Relaxed crystal structures

NaBa4Sb3O12 (Im-3m), relaxed in PBE:
{"group": "Im-3m", "cell": {"a": 8.398}, "sites": [["Na", "2a", 0, 0, 0], ["Ba", "8c", 0.25, 0.25, 0.25], ["Sb", "6b", 0, 0.5, 0.5], ["O", "12d", 0.25, 0, 0.5], ["O", "12e", 0.2723, 0, 0]]}

NaSbO3 (R-3), relaxed in PBE:
{"group": "R-3", "cell": {"a": 5.389, "c": 16.277}, "sites": [["Na", "6c", 0, 0, 0.3622], ["Sb", "6c", 0, 0, 0.1611], ["O", "18f", 0.3235, 0.0461, 0.2368]]}

Na3SbO4 (P2/c), relaxed in PBE:
{"group": "P2/c", "cell": {"a": 5.877, "b": 6.678, "c": 5.523, "beta": 109.59}, "sites": [["Sb", "2e", 0, 0.131, 0.25], ["Na", "2e", 0, 0.6148, 0.25], ["Na", "2f", 0.5, 0.8746, 0.25], ["Na", "2f", 0.5, 0.3927, 0.25], ["O", "4g", 0.1961, 0.0968, 0.0002], ["O", "4g", 0.2279, 0.3321, 0.457]]}

NaSbO2 (C2/c), relaxed in PBE:
{"group": "C2/c", "cell": {"a": 7.558, "b": 7.804, "c": 5.642, "beta": 128.54}, "sites": [["Sb", "4e", 0, 0.1067, 0.25], ["Na", "4e", 0, 0.6178, 0.25], ["O", "8f", 0.2024, 0.9436, 0.2458]]}

Na2Al2Sb2O7 (P-3), relaxed in PBE:
{"group": "P-3", "cell": {"a": 5.491, "c": 7.782}, "sites": [["Na", "2d", "1/3", "2/3", 0.5717], ["Sb", "2d", "1/3", "2/3", 0.1588], ["Al", "2c", 0, 0, 0.224], ["O", "1a", 0, 0, 0], ["O", "6g", 0.262, 0.338, 0.3014]]}

NaBaSbO3 (P63), relaxed in PBE:
{"group": "P6_3", "cell": {"a": 6.352, "c": 7.041}, "sites": [["Na", "2a", 0, 0, 0], ["Ba", "2b", "1/3", "2/3", 0.7784], ["Sb", "2b", "1/3", "2/3", 0.2915], ["O", "6c", 0.31, 0.3861, 0.4322]]}

NaCaSbO3 (P63), relaxed in PBE:
{"group": "P6_3", "cell": {"a": 5.979, "c": 6.274}, "sites": [["Na", "2a", 0, 0, 0], ["Ca", "2b", "1/3", "2/3", 0.8209], ["Sb", "2b", "1/3", "2/3", 0.322], ["O", "6c", 0.3331, 0.382, 0.1556]]}

Na3Mg2SbO6 (C2/m), relaxed in PBE:
{"group": "C2/m", "cell": {"a": 5.399, "b": 9.345, "c": 5.746, "beta": 108.33}, "sites": [["Sb", "2a", 0, 0, 0], ["Mg", "4g", 0, 0.3336, 0], ["Na", "2d", 0, 0.5, 0.5], ["Na", "4h", 0, 0.1708, 0.5], ["O", "4i", 0.7506, 0, 0.2018], ["O", "8j", 0.2264, 0.1588, 0.2033]]}

Na2Ga2Sb2O7 (P-3), relaxed in PBE:
{"group": "P-3", "cell": {"a": 5.562, "c": 7.972}, "sites": [["Na", "2d", "1/3", "2/3", 0.5693], ["Sb", "2d", "1/3", "2/3", 0.165], ["Ga", "2c", 0, 0, 0.229], ["O", "1a", 0, 0, 0], ["O", "6g", 0.2771, 0.3481, 0.3067]]}

Na2Al2Sb2O7 (P321), relaxed in PBE:
{"group": "P321", "cell": {"a": 5.491, "c": 7.863}, "sites": [["Na", "2d", "1/3", "2/3", 0.5725], ["Sb", "2d", "1/3", "2/3", 0.1576], ["Al", "2c", 0, 0, 0.2215], ["O", "1a", 0, 0, 0], ["O", "6g", 0.2606, 0.3379, 0.2988]]}
